Relaxed surfaces of TiGa6 (I4/mmm)

Miller indices refer to the conventional cell with roughly a = 3.8 Å, c = 64.7 Å. A slab's termination, or an adsorbate's site, needn't be the most stable one. Unless it was free, the lattice is the bulk crystal's, which may come from another functional.

A (001) slab (24 Ga and 4 Ti atoms), relaxed in r2SCAN with the first 20 atoms held:
28
Lattice="3.7911 0 0 0 3.7911 0 0 0 44.759" pbc="T T F"
Ti 0 0 12.352
Ga 1.896 1.896 12.463
Ga 1.896 0 14.563
Ga 0 1.896 14.563
Ti 1.896 1.896 16.722
Ga 0 0 16.758
Ga 1.896 0 18.901
Ga 0 1.896 18.901
Ga 1.896 1.896 21.045
Ti 0 0 21.081
Ga 1.896 0 23.239
Ga 0 1.896 23.239
Ga 0 0 25.34
Ti 1.896 1.896 25.45
Ga 1.896 0 27.523
Ga 0 1.896 27.523
Ga 0 0 29.587
Ga 1.896 1.896 30.452
Ga 1.896 0 32.643
Ga 0 1.896 32.643
Ga 0 0 7.94
Ga 1.896 1.896 8.112
Ga 1.896 0 10.28
Ga 0 1.896 10.28
Ga 0 0 34.97
Ga 1.896 1.896 35.015
Ga 1.896 0 37.341
Ga 0 1.896 37.341
